Relaxed crystal structures

Ti5VC3 (C2/m), relaxed in r2SCAN:
{"group": "C2/m", "cell": {"a": 5.285, "b": 9.164, "c": 9.667, "beta": 100.52}, "sites": [["V", "4i", 0.3644, 0, 0.1086], ["Ti", "8j", 0.3761, 0.331, 0.12], ["Ti", "4i", 0.1288, 0, 0.3792], ["Ti", "8j", 0.125, 0.335, 0.3793], ["C", "2a", 0, 0, 0], ["C", "4g", 0, 0.3378, 0], ["C", "2d", 0, 0.5, 0.5], ["C", "4h", 0, 0.1669, 0.5]]}

Ti5VC3 (C2/m), relaxed in r2SCAN:
{"group": "C2/m", "cell": {"a": 10.426, "b": 18.039, "c": 6.034, "beta": 125.05}, "sites": [["Ti", "4i", 0.2452, 0, 0.7264], ["V", "8j", 0.2342, 0.3318, 0.7081], ["Ti", "4i", 0.2452, 0, 0.2518], ["Ti", "8j", 0.2445, 0.3329, 0.2482], ["Ti", "8j", 0.0035, 0.0809, 0.2512], ["Ti", "8j", 0.0028, 0.4129, 0.252], ["Ti", "8j", 0.0016, 0.2511, 0.247], ["C", "2a", 0, 0, 0], ["C", "4g", 0, 0.3327, 0], ["C", "2c", 0, 0, 0.5], ["C", "4h", 0, 0.3316, 0.5], ["C", "4f", 0.25, 0.25, 0.5], ["C", "8j", 0.2504, 0.0852, 0.4958]]}
